Relaxed structures from a DFT study of interstitial H at the threading mixed (a+c) dislocation in GaN (P63mc)

They can include metastable forms and reference structures, such as a clean host or a free molecule. Learned potentials proposed many of the starting structures, and made any amorphous part.

The defect in the dipole's cell (Ga336HN336, charge +1), relaxed in r2SCAN:
673
Lattice="19.2073 -19.3712 2.4399 18.9034 19.3712 -3.2153 0 0 10.3674" pbc="T T T"
N 21.717 9.213 -1.771
N 16.974 11.985 -1.832
N 23.346 11.994 -1.788
N 20.184 11.98 -1.74
N 15.522 14.831 -1.749
N 18.756 14.763 -1.627
N 21.939 14.761 -1.621
Ga 28.041 7.45 -1.518
Ga 13.691 10.135 -1.511
Ga 15.301 7.275 -1.365
Ga 26.454 10.163 -1.376
N 20.643 17.535 -1.412
N 17.467 17.568 -1.408
Ga 15.37 12.932 -1.263
Ga 24.914 7.426 -1.207
Ga 16.909 10.105 -1.249
Ga 23.307 10.158 -1.177
Ga 24.948 12.916 -1.182
Ga 26.616 4.72 -1.139
Ga 18.553 7.343 -1.132
Ga 21.761 7.386 -1.084
Ga 20.127 10.127 -1.135
Ga 18.598 12.892 -1.099
Ga 21.791 12.905 -1.076
Ga 17.196 15.697 -0.956
Ga 20.333 4.61 -0.916
Ga 23.506 4.649 -0.947
Ga 20.388 15.673 -0.915
Ga 28.592 2.092 -0.808
Ga 25.45 1.919 -0.714
Ga 19.102 18.454 -0.689
Ga 35.351 0.981 -0.611
Ga 32.209 1.257 -0.608
Ga 19.134 1.821 -0.631
Ga 22.292 1.867 -0.647
Ga 30.313 -0.509 -0.508
Ga 24.199 -0.882 -0.352
Ga 27.34 -0.8 -0.378
N 32.565 4.777 -0.389
N 7.084 4.646 -0.274
Ga 12.849 0.538 -0.126
Ga 34.169 3.785 -0.118
N 10.357 4.579 -0.103
N 8.864 7.403 -0.055
Ga 9.885 0.843 0.035
Ga 6.739 0.914 0.046
Ga 3.578 0.922 0.062
N 10.527 10.217 0.12
Ga 29.441 -3.525 0.177
N 12.12 7.326 0.237
N 31.403 -4.423 0.305
Ga 16.783 -3.801 0.306
Ga 5.448 3.699 0.269
Ga 8.656 3.666 0.338
N 29.548 4.804 0.251
N 13.722 4.406 0.413
N 27.977 7.473 0.421
Ga 7.21 6.472 0.458
N 13.733 10.161 0.459
Ga 11.929 3.573 0.565
N 15.333 7.275 0.607
N 26.407 10.186 0.568
N 12.199 -4.773 0.718
Ga 31.183 4.092 0.7
Ga 10.427 6.412 0.651
N 24.89 7.42 0.738
N 16.925 10.114 0.716
N 15.392 12.954 0.703
Ga 15.393 -6.59 0.823
Ga 31.286 -6.345 0.84
N 26.589 4.694 0.802
N 18.568 7.327 0.831
N 20.121 10.133 0.821
N 23.281 10.168 0.773
N 24.899 12.948 0.766
N 10.642 -7.438 0.876
N 17.127 4.501 0.929
Ga 29.604 6.611 0.871
N 21.76 7.375 0.869
Ga 12.08 9.198 0.893
N 18.586 12.913 0.86
N 21.759 12.929 0.877
N 33.489 -1.671 1.049
N 20.359 4.58 1.043
N 23.516 4.625 1.003
Ga 13.674 6.283 1.032
N 17.168 15.723 1.002
N 20.344 15.705 1.04
N 28.645 2.016 1.139
Ga 28.019 9.277 1.052
Ga 13.732 12.01 1.135
N 7.554 -7.387 1.233
Ga 13.841 -4.065 1.177
N 25.481 1.884 1.242
Ga 15.292 9.154 1.215
Ga 12.275 -6.585 1.326
N 9.228 -4.666 1.264
Ga 33.166 -3.547 1.324
N 35.365 1.021 1.347
N 32.246 1.325 1.33
N 16.006 1.638 1.349
N 19.161 1.779 1.328
N 22.322 1.835 1.31
Ga 26.501 6.538 1.304
Ga 24.883 9.251 1.338
N 19.055 18.493 1.264
N 30.287 -0.519 1.413
Ga 28.189 3.845 1.39
Ga 16.958 6.391 1.413
Ga 18.523 9.19 1.42
Ga 16.96 11.965 1.385
Ga 23.35 11.991 1.446
Ga 10.693 -9.24 1.491
N 6.168 -4.607 1.499
Ga 23.371 6.481 1.514
Ga 21.725 9.223 1.46
Ga 20.175 11.971 1.487
Ga 15.519 14.782 1.461
N 11.202 -1.984 1.561
N 21.065 -0.965 1.643
N 24.219 -0.919 1.6
N 27.336 -0.825 1.563
Ga 15.599 3.508 1.586
Ga 20.193 6.447 1.55
Ga 18.739 14.739 1.593
Ga 21.923 14.745 1.608
N 8.063 -1.848 1.686
N 14.759 -1.364 1.699
N 17.893 -1.058 1.712
Ga 18.807 3.649 1.741
Ga 25.129 3.742 1.666
Ga 9.167 -6.504 1.776
Ga 10.832 -3.822 1.845
N 4.905 -1.83 1.769
Ga 35.156 -0.855 1.777
N 12.83 0.571 1.803
Ga 21.992 3.699 1.759
N 34.142 3.861 1.815
Ga 17.45 17.538 1.814
Ga 20.619 17.514 1.815
N 23.002 -3.71 1.915
N 26.179 -3.668 1.924
Ga 32.099 -0.586 1.896
N 19.856 -3.751 2.003
N 3.602 0.945 2.016
N 6.762 0.943 2
N 9.899 0.886 1.986
Ga 23.956 0.956 2.021
Ga 27.139 1.057 1.955
Ga 30.363 1.497 2.012
N 23.073 -14.723 2.128
N 24.808 -6.461 2.148
Ga 7.774 -3.707 2.136
N 29.366 -3.499 2.075
Ga 17.663 0.828 2.097
Ga 20.796 0.91 2.064
Ga 33.856 2.01 2.132
N 19.903 -14.722 2.195
N 21.615 -6.49 2.172
N 16.761 -3.884 2.242
Ga 14.651 0.576 2.247
N 5.474 3.724 2.227
N 21.63 -11.981 2.268
N 24.829 -11.967 2.253
N 23.266 -9.227 2.252
N 26.486 -9.196 2.317
N 28.053 -6.405 2.298
Ga 4.646 -3.69 2.264
Ga 25.849 -1.782 2.327
Ga 28.998 -1.631 2.283
N 8.689 3.703 2.3
N 16.783 -14.66 2.385
N 18.473 -11.971 2.428
N 20.089 -9.25 2.35
N 18.467 -6.542 2.36
Ga 19.54 -1.885 2.424
Ga 22.693 -1.838 2.356
Ga 12.878 -1.403 2.403
Ga 9.71 -1.001 2.386
N 7.235 6.494 2.419
Ga 19.621 -18.447 2.54
Ga 16.383 -2.038 2.524
Ga 3.361 -0.921 2.502
Ga 6.53 -0.928 2.457
N 11.963 3.601 2.524
N 31.061 3.752 2.512
N 16.933 -9.26 2.61
Ga 24.625 -4.584 2.628
N 10.464 6.435 2.618
Ga 21.48 -15.681 2.73
N 15.333 -11.94 2.744
Ga 21.468 -4.625 2.668
Ga 27.853 -4.491 2.696
Ga 11.565 1.701 2.718
Ga 2.055 1.849 2.744
Ga 8.389 1.82 2.731
Ga 5.22 1.854 2.719
Ga 18.341 -15.674 2.843
Ga 23.227 -7.374 2.827
N 15.335 -6.562 2.761
N 31.37 -6.325 2.796
Ga 18.375 -4.687 2.844
N 29.543 6.541 2.808
Ga 20.062 -12.919 2.94
Ga 23.223 -12.906 2.854
Ga 21.692 -10.155 2.931
Ga 24.87 -10.125 2.907
Ga 20.08 -7.413 2.938
Ga 26.431 -7.325 2.883
Ga 7.103 4.617 2.948
Ga 32.67 4.68 2.861
N 12.114 9.204 2.866
Ga 28.08 -10.111 3.044
N 13.785 -9.242 3.002
N 13.722 -3.777 2.994
N 13.732 6.3 3.01
N 27.97 9.244 2.993
Ga 18.548 -10.165 3.111
Ga 10.36 4.533 3.109
N 13.719 12.068 3.105
Ga 16.938 -12.886 3.174
N 12.202 -11.896 3.19
Ga 16.962 -7.443 3.224
Ga 29.663 -7.273 3.173
N 26.446 6.491 3.247
Ga 8.85 7.383 3.161
N 15.312 9.169 3.186
N 12.212 -6.527 3.266
Ga 15.31 -4.723 3.319
N 33.177 -3.55 3.278
N 28.092 3.747 3.33
N 24.854 9.233 3.284
Ga 10.484 10.199 3.331
Ga 15.41 -10.146 3.438
N 10.636 -9.207 3.432
N 16.98 6.377 3.378
Ga 12.078 7.295 3.446
N 18.531 9.191 3.38
N 21.715 9.214 3.413
N 16.967 11.989 3.352
N 20.182 11.981 3.444
N 23.345 11.994 3.396
N 15.502 14.833 3.43
Ga 31.549 -4.534 3.538
N 15.534 3.521 3.524
Ga 29.693 4.749 3.494
N 20.181 6.425 3.507
N 23.337 6.45 3.464
Ga 13.829 -12.803 3.585
N 25.064 3.687 3.612
Ga 13.754 4.413 3.647
N 18.752 14.763 3.554
N 21.938 14.761 3.562
Ga 13.837 -7.446 3.661
N 9.106 -6.462 3.719
N 35.117 -0.822 3.728
N 18.764 3.62 3.698
N 21.942 3.656 3.712
Ga 28.04 7.452 3.665
Ga 13.683 10.149 3.661
N 10.735 -3.737 3.781
N 32.082 -0.583 3.831
Ga 15.298 7.28 3.816
Ga 26.453 10.164 3.808
N 20.641 17.536 3.771
N 17.463 17.569 3.773
Ga 12.265 -10.107 3.86
N 27.075 0.995 3.915
Ga 16.905 10.108 3.933
Ga 15.36 12.936 3.917
Ga 12.348 -4.727 3.964
N 17.614 0.788 4.046
N 20.742 0.861 4.017
N 23.895 0.902 3.977
N 30.293 1.362 3.951
Ga 26.615 4.722 4.043
Ga 24.913 7.427 3.976
Ga 20.125 10.128 4.048
Ga 23.306 10.158 4.007
Ga 24.947 12.916 4.001
Ga 10.709 -7.416 4.121
N 7.705 -3.656 4.081
N 33.846 2.085 4.081
Ga 17.081 4.55 4.142
Ga 18.551 7.344 4.051
Ga 21.759 7.387 4.099
Ga 18.594 12.893 4.083
Ga 21.789 12.906 4.107
N 4.59 -3.65 4.214
N 28.942 -1.707 4.241
N 14.612 0.549 4.18
Ga 23.504 4.651 4.236
Ga 17.195 15.7 4.218
N 22.642 -1.89 4.31
N 25.803 -1.839 4.284
Ga 33.477 -1.718 4.265
N 12.822 -1.325 4.339
N 9.649 -0.948 4.346
Ga 20.331 4.611 4.268
Ga 20.386 15.673 4.267
N 19.489 -1.94 4.378
N 6.469 -0.88 4.413
Ga 28.588 2.099 4.372
N 19.639 -18.422 4.496
Ga 7.581 -7.385 4.474
Ga 9.258 -4.691 4.508
N 16.38 -2.116 4.474
N 3.306 -0.88 4.456
Ga 22.289 1.869 4.536
Ga 25.442 1.927 4.466
Ga 19.101 18.454 4.493
N 21.418 -4.668 4.619
N 24.598 -4.622 4.587
Ga 35.346 0.977 4.571
Ga 32.207 1.261 4.571
Ga 15.982 1.711 4.572
Ga 19.132 1.822 4.552
N 21.498 -15.66 4.684
Ga 6.163 -4.622 4.735
N 27.837 -4.555 4.657
Ga 30.303 -0.492 4.674
N 11.501 1.788 4.676
N 2.004 1.889 4.697
N 5.174 1.895 4.674
N 8.348 1.87 4.687
N 18.344 -15.645 4.792
N 23.234 -12.889 4.808
N 23.208 -7.39 4.782
N 26.439 -7.339 4.848
N 18.298 -4.746 4.788
Ga 11.149 -2.072 4.795
Ga 24.189 -0.881 4.828
Ga 27.31 -0.773 4.792
N 32.57 4.782 4.796
N 20.055 -12.903 4.89
N 21.679 -10.153 4.882
N 24.879 -10.12 4.865
N 20.035 -7.434 4.885
Ga 8.032 -1.881 4.913
Ga 14.729 -1.285 4.937
Ga 17.871 -0.997 4.935
Ga 21.038 -0.925 4.871
N 7.084 4.647 4.909
N 28.111 -10.104 5.01
Ga 4.878 -1.852 4.997
N 16.908 -12.866 5.115
N 18.513 -10.166 5.055
N 29.712 -7.274 5.146
Ga 22.975 -3.675 5.143
Ga 26.153 -3.624 5.145
Ga 12.848 0.538 5.058
Ga 34.17 3.785 5.066
N 10.356 4.579 5.08
N 8.866 7.406 5.129
N 16.894 -7.475 5.167
Ga 19.841 -3.712 5.236
Ga 29.343 -3.457 5.167
Ga 9.884 0.842 5.219
Ga 3.577 0.922 5.245
Ga 6.738 0.914 5.23
Ga 18.103 -17.506 5.256
N 15.193 -4.816 5.256
N 10.531 10.228 5.305
Ga 19.956 -14.756 5.43
Ga 23.109 -14.749 5.357
N 15.354 -10.165 5.379
Ga 21.61 -6.463 5.404
Ga 24.784 -6.43 5.373
N 31.262 -4.369 5.419
N 29.547 4.808 5.433
N 12.119 7.326 5.42
N 13.76 -12.85 5.524
Ga 21.659 -11.991 5.501
Ga 24.837 -11.975 5.479
Ga 23.269 -9.216 5.481
Ga 26.468 -9.188 5.537
Ga 28.004 -6.362 5.513
Ga 16.781 -3.801 5.49
Ga 5.448 3.699 5.453
Ga 8.656 3.666 5.522
Ga 16.858 -14.709 5.625
Ga 20.114 -9.241 5.587
N 13.762 -7.482 5.601
Ga 18.486 -6.513 5.6
N 13.72 4.406 5.596
Ga 7.211 6.473 5.642
N 27.977 7.475 5.605
N 13.739 10.147 5.634
Ga 18.524 -11.989 5.667
Ga 11.928 3.573 5.748
N 12.202 -10.138 5.799
Ga 10.427 6.412 5.835
N 15.334 7.271 5.789
N 26.407 10.186 5.752
Ga 16.98 -9.27 5.851
N 12.199 -4.773 5.902
Ga 31.184 4.101 5.876
N 24.89 7.421 5.922
N 16.927 10.112 5.899
N 24.9 12.948 5.95
N 15.401 12.956 5.89
Ga 15.398 -11.976 5.985
Ga 15.393 -6.589 6.006
Ga 31.271 -6.288 5.967
N 26.588 4.697 5.985
N 18.568 7.326 6.014
N 20.122 10.132 6.004
N 23.282 10.168 5.957
N 18.591 12.914 6.043
N 10.642 -7.438 6.06
N 17.127 4.5 6.112
Ga 29.604 6.614 6.054
N 21.759 7.375 6.052
Ga 12.08 9.195 6.076
N 21.761 12.929 6.06
Ga 13.842 -9.271 6.246
N 33.482 -1.662 6.228
N 20.358 4.58 6.227
N 23.514 4.628 6.186
Ga 13.674 6.281 6.216
Ga 28.019 9.278 6.236
N 17.204 15.731 6.178
N 20.355 15.707 6.222
N 28.644 2.022 6.321
Ga 13.762 11.967 6.319
Ga 12.271 -11.933 6.432
N 7.553 -7.387 6.417
N 9.227 -4.665 6.448
Ga 13.841 -4.064 6.361
N 25.472 1.893 6.423
Ga 15.299 9.144 6.4
N 19.062 18.495 6.447
Ga 12.275 -6.585 6.51
Ga 33.169 -3.531 6.497
N 35.365 1.022 6.53
N 32.248 1.33 6.511
N 16.006 1.637 6.533
N 19.16 1.779 6.511
N 22.319 1.836 6.493
Ga 26.5 6.539 6.487
Ga 24.883 9.251 6.522
N 30.286 -0.508 6.596
Ga 28.189 3.85 6.572
Ga 16.959 6.388 6.597
Ga 18.525 9.188 6.603
Ga 21.725 9.222 6.644
Ga 16.971 11.96 6.571
Ga 23.352 11.991 6.63
Ga 10.692 -9.239 6.674
N 6.168 -4.607 6.683
N 11.202 -1.984 6.744
N 27.296 -0.793 6.738
Ga 20.194 6.446 6.734
Ga 23.371 6.483 6.698
Ga 20.179 11.969 6.67
Ga 15.595 14.782 6.657
N 21.061 -0.964 6.827
N 24.208 -0.916 6.782
Ga 15.6 3.507 6.771
Ga 18.761 14.738 6.78
Ga 21.93 14.745 6.792
N 8.062 -1.848 6.869
N 14.758 -1.364 6.882
N 17.891 -1.058 6.896
Ga 18.807 3.649 6.925
Ga 21.991 3.7 6.943
Ga 25.126 3.748 6.851
Ga 9.167 -6.504 6.959
Ga 10.831 -3.822 7.029
N 4.904 -1.83 6.952
Ga 35.155 -0.854 6.959
N 12.83 0.57 6.987
N 34.142 3.861 6.999
Ga 17.462 17.543 7.002
Ga 20.624 17.515 7
N 22.994 -3.708 7.099
N 26.161 -3.661 7.11
N 29.131 -3.396 7.076
Ga 32.098 -0.574 7.081
Ga 27.126 1.084 7.143
N 18.052 -17.46 7.209
N 19.854 -3.751 7.187
N 3.601 0.945 7.2
N 6.762 0.943 7.184
N 9.899 0.886 7.17
Ga 20.794 0.911 7.248
Ga 23.951 0.96 7.206
Ga 30.375 1.535 7.204
N 23.073 -14.723 7.311
N 24.808 -6.458 7.332
Ga 7.774 -3.707 7.319
Ga 17.662 0.828 7.281
Ga 33.858 2.01 7.316
N 19.903 -14.722 7.379
N 24.83 -11.965 7.436
N 23.267 -9.227 7.436
N 21.615 -6.49 7.356
N 16.76 -3.884 7.426
Ga 4.645 -3.69 7.447
H 30.065 -3.634 7.401
Ga 14.65 0.576 7.431
N 5.474 3.724 7.41
N 21.63 -11.981 7.451
N 20.09 -9.25 7.534
N 26.489 -9.193 7.499
N 18.467 -6.542 7.543
N 28.057 -6.383 7.485
Ga 22.687 -1.836 7.541
Ga 25.831 -1.773 7.516
Ga 28.939 -1.518 7.466
N 8.688 3.703 7.484
N 16.784 -14.66 7.568
N 18.474 -11.971 7.611
Ga 19.538 -1.885 7.608
Ga 12.878 -1.404 7.587
Ga 9.71 -1.001 7.57
Ga 6.529 -0.928 7.641
N 7.236 6.494 7.602
Ga 19.618 -18.449 7.724
Ga 16.382 -2.038 7.708
Ga 3.361 -0.921 7.685
N 11.963 3.601 7.707
N 31.056 3.743 7.688
N 16.934 -9.26 7.793
Ga 24.611 -4.583 7.814
N 10.464 6.435 7.801
Ga 21.48 -15.682 7.914
N 15.334 -11.938 7.928
N 15.335 -6.562 7.945
Ga 21.464 -4.625 7.853
Ga 27.782 -4.496 7.912
Ga 11.565 1.7 7.902
Ga 2.055 1.85 7.927
Ga 8.389 1.82 7.914
Ga 5.22 1.854 7.903
Ga 18.34 -15.675 8.027
Ga 23.224 -12.906 8.037
Ga 23.227 -7.373 8.011
N 31.395 -6.309 7.96
Ga 18.374 -4.687 8.028
Ga 32.667 4.674 8.044
N 29.544 6.537 7.992
N 12.12 9.2 8.049
Ga 20.062 -12.919 8.124
Ga 21.693 -10.155 8.115
Ga 24.871 -10.123 8.091
Ga 20.08 -7.414 8.122
Ga 26.432 -7.326 8.065
Ga 7.102 4.617 8.131
Ga 28.083 -10.107 8.228
N 13.785 -9.241 8.185
N 13.722 -3.777 8.178
N 13.734 6.297 8.194
N 27.97 9.243 8.177
Ga 18.549 -10.165 8.294
Ga 10.36 4.532 8.293
Ga 8.85 7.382 8.345
N 13.735 12.047 8.287
Ga 16.938 -12.886 8.357
N 12.203 -11.894 8.373
Ga 16.962 -7.443 8.408
Ga 29.677 -7.262 8.357
N 12.213 -6.527 8.449
N 26.447 6.489 8.431
N 15.318 9.161 8.37
Ga 15.31 -4.723 8.503
N 33.25 -3.539 8.458
N 28.092 3.742 8.513
N 24.854 9.232 8.468
Ga 10.487 10.191 8.515
Ga 15.411 -10.145 8.622
N 10.636 -9.206 8.615
N 16.982 6.375 8.562
N 23.338 6.448 8.648
Ga 12.079 7.292 8.63
N 18.534 9.189 8.564
N 15.536 3.52 8.708
Ga 29.692 4.746 8.68
N 20.182 6.424 8.691
Ga 13.831 -12.799 8.769
Ga 13.837 -7.446 8.845
N 25.066 3.684 8.798
Ga 13.755 4.412 8.831
N 9.106 -6.462 8.902
Ga 31.859 -4.713 8.899
N 35.131 -0.818 8.911
N 18.765 3.619 8.883
N 21.944 3.655 8.896
Ga 12.265 -10.106 9.043
N 10.735 -3.737 8.964
N 32.093 -0.589 9.013
Ga 12.348 -4.728 9.148
N 27.085 0.984 9.104
N 30.299 1.356 9.138
N 17.615 0.787 9.23
N 20.745 0.86 9.201
N 23.9 0.9 9.161
Ga 10.709 -7.416 9.305
N 7.707 -3.656 9.265
N 33.847 2.084 9.266
Ga 17.083 4.549 9.327
N 4.594 -3.649 9.397
N 28.977 -1.75 9.418
N 14.613 0.549 9.363
N 22.65 -1.89 9.495
N 25.817 -1.84 9.47
Ga 33.498 -1.704 9.465
N 12.823 -1.326 9.522
N 9.65 -0.948 9.529
N 19.492 -1.94 9.562
N 3.31 -0.879 9.639
N 6.47 -0.88 9.596
N 19.638 -18.421 9.679
Ga 7.581 -7.385 9.658
Ga 9.259 -4.691 9.692
N 16.381 -2.116 9.658
N 21.424 -4.667 9.804
N 24.617 -4.62 9.772
Ga 15.983 1.71 9.756
N 21.497 -15.659 9.867
Ga 6.165 -4.622 9.919
N 27.902 -4.543 9.871
N 11.502 1.787 9.86
N 2.006 1.89 9.88
N 5.175 1.895 9.857
N 8.349 1.87 9.871
N 18.344 -15.645 9.976
N 23.234 -12.889 9.992
N 24.881 -10.119 10.049
N 23.212 -7.388 9.966
N 26.446 -7.338 10.029
N 18.3 -4.745 9.973
Ga 11.15 -2.072 9.978
N 20.055 -12.903 10.073
N 21.68 -10.152 10.066
N 20.037 -7.433 10.069
Ga 8.033 -1.881 10.096
Ga 14.73 -1.285 10.121
Ga 17.873 -0.998 10.119
Ga 21.042 -0.926 10.055
N 18.514 -10.165 10.239
N 28.113 -10.105 10.193
Ga 4.88 -1.852 10.181
N 16.908 -12.866 10.299
N 29.731 -7.277 10.327
Ga 22.985 -3.675 10.328
Ga 26.176 -3.621 10.341
Ga 18.104 -17.505 10.439
N 16.894 -7.476 10.35
N 15.194 -4.816 10.439
Ga 19.845 -3.712 10.42
Ga 23.109 -14.749 10.541
Ga 19.955 -14.755 10.613
N 15.354 -10.166 10.563
Ga 21.613 -6.463 10.588
Ga 24.789 -6.43 10.558
N 13.758 -12.854 10.709
Ga 21.659 -11.991 10.685
Ga 24.838 -11.975 10.662
Ga 23.27 -9.216 10.665
Ga 26.47 -9.189 10.723
Ga 28.016 -6.376 10.704
Ga 16.858 -14.709 10.809
Ga 20.114 -9.241 10.771
N 13.762 -7.483 10.785
Ga 18.487 -6.513 10.784
Ga 18.524 -11.989 10.851
N 12.202 -10.14 10.983
Ga 16.98 -9.271 11.035
Ga 15.397 -11.978 11.169
Ga 13.842 -9.272 11.429
Ga 12.271 -11.934 11.617
N 18.055 -17.458 12.392
